Relaxed structures from a DFT study of an N vacancy near the interface of SiO2 on GaN(1-100)

They can include metastable forms and reference structures, such as a clean host or a free molecule. Learned potentials proposed many of the starting structures, and made any amorphous part.

A periodic cell (Ga80H4N79O70Si35, charge -1), relaxed in HSE06:
268
Lattice="12.7344 0 0 0 10.3688 0 -0.7418 0.9081 25.2844" pbc="T T T"
N 10.89 4.623 0.407
N 1.518 9.97 0.545
Ga 10.93 2.633 0.628
N 4.573 4.817 0.64
Ga 10.927 7.874 0.609
Ga 1.403 7.984 0.562
N 10.804 9.82 0.591
Ga 1.389 2.68 0.734
N 1.408 4.638 0.685
N 7.709 4.586 0.714
Ga 7.75 8.001 0.721
Ga 4.586 2.855 0.83
Ga 4.547 8.038 0.825
N 4.612 9.995 0.86
N 7.716 9.971 0.94
Ga 7.743 2.671 0.971
Ga 12.487 5.335 1.439
Ga 9.347 5.336 1.549
N 12.555 7.24 1.469
N 12.513 2.022 1.639
Ga 2.955 5.448 1.603
N 9.351 7.285 1.634
Ga 12.535 10.327 1.558
Ga 2.95 0.245 1.728
N 2.99 2.197 1.718
Ga 6.169 5.413 1.665
N 2.914 7.393 1.676
N 6.16 7.357 1.7
Ga 9.394 0.183 1.756
N 9.41 2.132 1.752
Ga 6.15 0.256 1.857
N 6.116 2.196 1.853
Ga 12.541 8.137 3.213
N 12.504 4.764 3.335
Ga 12.511 2.8 3.442
N 2.966 4.819 3.448
N 9.355 4.785 3.426
Ga 9.38 2.825 3.54
Ga 2.961 2.854 3.526
N 6.153 4.805 3.51
Ga 6.16 8.01 3.534
Ga 9.398 7.999 3.469
Ga 2.899 8.051 3.502
Ga 6.15 2.848 3.624
N 2.839 10.007 3.558
N 6.15 9.96 3.639
N 9.483 9.959 3.58
Ga 1.326 5.462 4.321
Ga 10.972 5.454 4.325
N 1.371 2.263 4.42
Ga 7.779 5.441 4.386
Ga 4.539 5.461 4.399
N 1.299 7.43 4.382
N 4.524 7.411 4.423
N 7.782 7.391 4.419
N 11.019 7.42 4.356
Ga 7.826 0.234 4.458
Ga 1.115 0.298 4.504
Ga 4.487 0.252 4.464
Ga 11.202 0.278 4.514
N 4.537 2.208 4.473
N 7.778 2.195 4.461
N 10.947 2.242 4.452
Ga 1.363 2.876 6.239
N 1.36 4.835 6.196
N 4.559 4.816 6.244
N 7.764 4.807 6.235
N 10.942 4.831 6.202
Ga 1.358 8.044 6.237
Ga 10.971 8.036 6.218
Ga 4.551 2.861 6.279
Ga 7.771 2.85 6.275
Ga 10.941 2.872 6.258
Ga 4.54 8.039 6.264
Ga 7.767 8.031 6.255
N 1.39 9.982 6.335
N 4.545 9.988 6.29
N 7.763 9.982 6.291
N 10.931 9.972 6.345
Ga 6.166 5.449 7.145
Ga 9.36 5.448 7.15
Ga 2.949 5.458 7.135
Ga 2.961 0.264 7.197
Ga 6.152 0.259 7.157
Ga 9.352 0.261 7.192
N 2.954 2.224 7.167
N 6.164 2.218 7.174
N 9.354 2.222 7.205
N 12.52 2.22 7.181
Ga 12.518 5.46 7.151
N -0.198 7.403 7.218
N 2.949 7.405 7.202
N 6.15 7.4 7.166
N 9.372 7.394 7.156
Ga -0.205 10.621 7.214
Ga -0.223 2.86 8.994
Ga 2.963 2.862 8.978
Ga 6.167 2.862 8.994
Ga 9.341 2.859 9.031
N -0.221 4.817 9.002
N 2.954 4.82 8.978
N 6.171 4.817 8.994
N 9.354 4.81 9.003
Ga 6.145 8.039 9
Ga 9.373 8.041 8.982
N 2.969 9.992 9.032
N 6.146 9.99 8.992
N 9.342 9.995 9.031
Ga -0.181 8.043 9.06
Ga 2.955 8.049 9.053
N -0.204 9.989 9.05
N 1.373 2.201 9.875
N 4.57 2.209 9.877
Ga 7.769 5.43 9.932
Ga 1.37 5.479 9.909
Ga 4.559 5.463 9.872
N 7.765 7.383 9.864
Ga 4.56 10.615 9.924
Ga 7.731 10.646 9.891
Ga 10.939 10.631 9.933
N 7.738 2.235 9.965
N 10.931 2.224 9.957
Ga 10.93 5.438 9.952
N 4.552 7.412 9.982
N 10.952 7.391 9.961
Ga 1.387 10.603 9.96
N 1.403 7.422 10.089
Ga 1.379 2.893 11.642
Ga 7.772 8.058 11.645
Ga 4.555 2.868 11.668
N 4.564 4.825 11.68
N 1.36 4.856 11.723
N 4.537 9.979 11.747
N 7.717 10.002 11.693
Ga 7.713 2.856 11.817
Ga 10.94 2.87 11.784
N 7.787 4.799 11.8
N 10.906 4.819 11.81
Ga 4.577 8.045 11.842
Ga 10.954 8.028 11.777
N 1.39 9.953 11.787
N 10.944 9.976 11.753
Ga 1.41 8.033 12.013
N 2.953 2.25 12.525
N -0.161 2.168 12.617
Ga 2.985 5.429 12.648
Ga 6.147 5.398 12.65
N 6.251 7.354 12.614
Ga 9.321 10.604 12.608
N 6.09 2.162 12.731
N 9.335 2.17 12.652
N 9.318 7.442 12.655
Ga -0.202 10.564 12.709
Ga 2.966 10.636 12.731
Ga 6.134 10.564 12.683
Ga -0.214 5.389 12.75
Ga 9.341 5.461 12.809
N -0.244 7.343 12.913
N 3.104 7.383 13.105
H 9.362 2.448 13.632
Si 0.042 2.784 14.241
Si 2.895 2.886 14.162
O 5.992 4.429 14.183
O 2.885 4.469 14.152
O 6.097 9.55 14.204
O 9.155 9.79 14.203
H 2.901 10.325 14.219
Si 5.753 2.862 14.328
O -0.188 4.361 14.255
Si 6.373 7.98 14.258
Si 9.214 8.198 14.258
O -0.227 9.627 14.284
Si 12.146 8.09 14.517
O 9.458 5.041 14.588
O 1.51 2.328 14.786
O 4.271 2.384 14.827
O 5.213 7.089 14.946
Si 3.634 7.485 14.875
O 7.828 7.614 14.893
O 10.601 7.771 14.941
O 11.657 1.941 15.044
O 6.662 2.171 15.435
O 3.681 8.917 15.672
O 2.851 6.455 15.837
O 0.15 7.391 15.764
Si 9.361 4.715 16.155
O 7.904 4.141 16.515
Si 11.367 2.297 16.586
O 10.383 3.543 16.592
Si 7.266 2.712 16.823
O 8.236 1.482 17.132
O 9.62 5.875 17.244
O 0.03 2.71 17.262
Si 3.894 9.162 17.274
O 10.769 1.027 17.376
Si 0.091 7.587 17.381
Si 2.787 6.418 17.466
O 0.386 9.164 17.589
O 2.788 10.288 17.638
O 1.248 6.592 17.925
O 3.637 7.707 17.951
O 5.284 9.629 17.984
O 6.298 2.968 18.071
O 3.412 5.099 18.149
Si 9.359 1.066 18.17
O 11.486 7.273 18.204
Si 1.44 9.983 18.48
Si 10.117 6.527 18.628
Si 0.436 2.501 18.809
O 9.031 10.007 18.76
O 0.828 0.966 19.065
O 1.642 3.469 19.112
O 8.934 7.501 19.127
O 9.42 2.217 19.304
Si 3.1 4.032 19.338
O 4.147 2.816 19.369
Si 5.729 2.562 19.516
Si 5.631 9.848 19.58
O 11.949 2.931 19.748
O 1.851 8.992 19.659
O 6.035 1.019 19.817
Si 8.557 8.898 19.816
O 10.414 5.581 19.93
O 6.944 8.987 20.017
Si 10.598 2.369 20.407
O 4.319 9.557 20.499
O 6.371 3.406 20.74
O 3.126 4.681 20.804
Si 2.928 8.767 20.821
O 10.909 0.884 20.911
O 3.332 7.228 20.897
O 8.154 5.292 21.163
O 5.478 5.808 21.225
O 9.429 9.094 21.177
Si 9.754 5.044 21.322
O 10.079 3.461 21.462
Si 3.883 5.884 21.534
Si 6.678 4.765 21.555
O 12.067 8.977 21.743
Si 10.722 9.896 21.767
O 2.074 9.145 22.118
O 10.348 5.704 22.7
Si 0.591 9.273 22.763
O 3.48 5.796 23.106
O 0.337 10.857 23.088
O 6.666 4.638 23.171
O 10.515 10.418 23.267
O 2.663 0.878 23.815
O 8.186 11.025 23.8
O 8.265 6.521 23.934
O 5.433 11.05 23.933
Si 9.87 6.389 24.102
O 5.63 6.783 24.138
O 0.562 8.388 24.1
Si 1.125 1.252 24.248
Si 9.722 0.999 24.271
Si 6.887 5.805 24.268
O 10.398 7.865 24.32
O 10.073 2.56 24.365
O 0.807 2.811 24.378
Si 4.039 6.602 24.384
Si 4.033 1.282 24.533
O 3.49 8.084 24.534
H 7.044 8.701 24.49
Si 6.868 1.148 24.578
O 4.081 2.874 24.575
O 6.961 2.72 24.69
H 0.698 5.846 24.994

A periodic cell (Ga80H4N79O70Si35, charge -2, net moment 1 μB), relaxed in HSE06:
268
Lattice="12.7344 0 0 0 10.3688 0 -0.7418 0.9081 25.2844" pbc="T T T"
N 10.887 4.63 0.397
N 1.53 9.973 0.527
Ga 10.931 2.639 0.623
N 4.575 4.822 0.634
Ga 10.928 7.88 0.613
Ga 1.401 7.991 0.565
N 10.806 9.826 0.588
Ga 1.39 2.687 0.724
N 1.409 4.645 0.675
N 7.708 4.589 0.705
Ga 7.75 8.003 0.718
Ga 4.588 2.858 0.829
Ga 4.546 8.044 0.824
N 4.616 10.001 0.847
N 7.717 9.974 0.93
Ga 7.746 2.674 0.97
Ga 12.487 5.338 1.44
N 12.554 7.245 1.467
N 12.515 2.035 1.624
Ga 9.347 5.338 1.551
Ga 2.954 5.451 1.601
N 9.35 7.287 1.629
Ga 12.55 10.336 1.569
Ga 2.951 0.249 1.724
N 9.412 2.133 1.746
N 2.99 2.201 1.709
Ga 6.169 5.416 1.666
N 2.915 7.397 1.669
N 6.16 7.361 1.693
Ga 9.396 0.184 1.756
N 6.118 2.198 1.848
Ga 6.151 0.257 1.854
Ga 12.533 8.14 3.222
N 12.502 4.763 3.329
Ga 12.511 2.798 3.436
N 2.965 4.819 3.441
N 9.353 4.78 3.42
Ga 9.381 2.82 3.539
Ga 2.96 2.854 3.523
N 6.153 4.804 3.504
Ga 6.159 8.009 3.533
Ga 9.395 7.998 3.469
Ga 2.899 8.051 3.501
N 2.843 10.006 3.548
Ga 6.151 2.848 3.624
N 6.15 9.959 3.632
N 9.478 9.955 3.575
Ga 10.968 5.449 4.326
Ga 1.324 5.46 4.319
N 10.949 2.233 4.446
N 1.37 2.26 4.412
Ga 7.779 5.438 4.387
Ga 4.537 5.459 4.399
N 1.298 7.429 4.375
N 4.524 7.409 4.417
N 7.78 7.388 4.413
N 11.012 7.413 4.353
Ga 4.487 0.25 4.462
Ga 7.825 0.231 4.458
Ga 1.113 0.294 4.491
Ga 11.204 0.263 4.512
N 4.537 2.207 4.467
N 7.778 2.191 4.457
Ga 1.363 2.871 6.235
N 1.359 4.83 6.191
N 4.557 4.812 6.24
N 7.763 4.802 6.233
N 10.941 4.822 6.2
Ga 1.356 8.041 6.235
Ga 10.968 8.032 6.217
Ga 7.769 2.846 6.275
Ga 4.55 2.857 6.277
Ga 10.942 2.864 6.256
Ga 4.539 8.034 6.263
Ga 7.765 8.026 6.254
N 1.389 9.979 6.325
N 4.544 9.984 6.285
N 7.762 9.977 6.288
N 10.928 9.967 6.346
Ga 6.164 5.444 7.145
Ga 9.36 5.442 7.149
Ga 2.947 5.455 7.135
Ga 2.96 0.259 7.194
N 2.954 2.218 7.164
N 6.163 2.213 7.172
N 9.352 2.216 7.202
N 12.521 2.213 7.178
Ga 12.517 5.455 7.15
N -0.201 7.398 7.213
N 2.948 7.401 7.198
N 6.149 7.395 7.164
N 9.369 7.389 7.155
Ga -0.205 10.615 7.212
Ga 6.151 10.623 7.157
Ga 9.35 10.624 7.193
Ga -0.224 2.854 8.992
Ga 2.962 2.856 8.975
Ga 6.165 2.858 8.994
Ga 9.341 2.854 9.029
N -0.222 4.811 9.002
N 2.954 4.814 8.978
N 6.17 4.811 8.995
N 9.353 4.805 9.004
Ga 6.143 8.033 9
Ga 9.371 8.035 8.983
N -0.205 9.983 9.049
N 2.968 9.986 9.03
N 6.146 9.984 8.993
N 9.339 9.989 9.033
Ga -0.182 8.036 9.056
Ga 2.954 8.041 9.053
N 1.373 2.194 9.874
N 4.569 2.202 9.878
Ga 7.767 5.426 9.931
Ga 1.369 5.475 9.908
Ga 4.557 5.46 9.872
N 7.763 7.378 9.869
Ga 4.558 10.609 9.922
Ga 7.729 10.642 9.891
Ga 10.938 10.626 9.931
N 7.737 2.231 9.967
N 10.93 2.219 9.957
Ga 10.929 5.433 9.951
N 4.552 7.408 9.986
N 10.95 7.386 9.962
Ga 1.386 10.596 9.957
N 1.4 7.417 10.088
Ga 1.377 2.889 11.638
Ga 7.77 8.054 11.647
Ga 4.555 2.866 11.665
N 4.563 4.822 11.683
N 1.358 4.851 11.725
N 7.715 9.998 11.698
Ga 7.712 2.854 11.816
Ga 10.939 2.867 11.781
N 7.786 4.797 11.805
N 10.904 4.815 11.815
Ga 4.572 8.04 11.846
Ga 10.954 8.024 11.775
N 1.389 9.95 11.79
N 4.537 9.977 11.75
N 10.944 9.972 11.754
Ga 1.413 8.026 12.01
N 2.952 2.249 12.529
N -0.161 2.163 12.621
Ga 2.982 5.434 12.647
Ga 6.146 5.396 12.65
N 6.251 7.353 12.626
Ga 9.32 10.602 12.606
N 6.088 2.159 12.737
N 9.335 2.168 12.654
Ga -0.215 5.386 12.749
N 9.318 7.442 12.663
Ga -0.202 10.558 12.707
Ga 2.965 10.633 12.73
Ga 6.132 10.562 12.684
Ga 9.34 5.46 12.808
N -0.246 7.34 12.921
N 3.114 7.382 13.131
H 9.361 2.447 13.634
Si 0.043 2.783 14.239
Si 2.894 2.888 14.161
O 5.99 4.431 14.19
O 2.882 4.471 14.154
O 6.1 9.552 14.213
O 9.163 9.793 14.208
H 2.904 10.332 14.221
Si 5.751 2.863 14.327
O -0.193 4.359 14.261
Si 6.378 7.982 14.265
Si 9.218 8.2 14.261
O -0.228 9.627 14.291
Si 12.146 8.088 14.516
O 9.447 5.041 14.596
O 1.51 2.331 14.793
O 4.269 2.389 14.835
Si 3.645 7.481 14.885
O 7.834 7.622 14.906
O 5.226 7.097 14.976
O 10.602 7.773 14.953
O 11.661 1.941 15.052
O 6.661 2.177 15.439
O 3.68 8.917 15.687
O 0.152 7.391 15.769
O 2.865 6.452 15.857
Si 9.355 4.717 16.159
O 7.898 4.151 16.539
Si 11.366 2.303 16.587
O 10.37 3.538 16.596
Si 7.263 2.715 16.825
O 8.238 1.489 17.136
O 9.628 5.875 17.249
O 0.023 2.729 17.269
Si 3.898 9.165 17.282
O 10.773 1.034 17.386
Si 0.095 7.591 17.382
Si 2.792 6.424 17.48
O 0.391 9.168 17.592
O 2.796 10.296 17.649
O 1.251 6.599 17.936
O 3.637 7.715 17.971
O 5.288 9.633 17.993
O 6.289 2.955 18.073
Si 9.361 1.073 18.172
O 3.417 5.107 18.171
O 11.491 7.279 18.212
Si 1.443 9.991 18.482
Si 10.121 6.531 18.63
Si 0.432 2.51 18.811
O 9.029 10.014 18.762
O 0.826 0.975 19.06
O 1.638 3.478 19.119
O 8.939 7.507 19.128
O 9.417 2.222 19.309
Si 3.1 4.031 19.349
O 4.139 2.808 19.371
Si 5.723 2.558 19.52
Si 5.632 9.845 19.589
O 1.848 9.007 19.667
O 6.029 1.018 19.834
O 11.949 2.938 19.757
Si 8.562 8.903 19.819
O 10.415 5.585 19.931
O 6.949 8.988 20.023
Si 10.596 2.373 20.411
O 4.323 9.543 20.508
O 6.365 3.412 20.736
O 3.132 4.666 20.82
Si 2.926 8.759 20.823
O 10.911 0.887 20.908
O 3.317 7.215 20.879
O 8.152 5.293 21.157
O 5.476 5.815 21.218
O 9.434 9.099 21.177
Si 9.752 5.05 21.324
O 10.075 3.467 21.464
Si 3.881 5.884 21.536
Si 6.675 4.77 21.553
O 12.071 8.98 21.739
Si 10.727 9.901 21.77
O 2.077 9.129 22.124
O 10.35 5.715 22.695
Si 0.593 9.274 22.765
O 3.476 5.807 23.104
O 0.349 10.861 23.073
O 6.659 4.639 23.165
O 10.523 10.427 23.265
O 2.674 0.891 23.794
O 8.191 11.03 23.791
O 8.262 6.518 23.914
O 5.439 11.061 23.92
Si 9.866 6.397 24.102
O 5.63 6.786 24.122
O 0.555 8.391 24.099
Si 1.136 1.257 24.238
Si 9.725 1.003 24.274
Si 6.885 5.806 24.265
O 10.385 7.877 24.313
O 10.072 2.566 24.356
O 0.815 2.817 24.364
Si 4.041 6.61 24.385
Si 4.039 1.289 24.526
O 3.496 8.093 24.527
H 7.044 8.704 24.486
Si 6.874 1.153 24.573
O 4.087 2.883 24.568
O 6.97 2.725 24.684
H 0.697 5.86 24.986
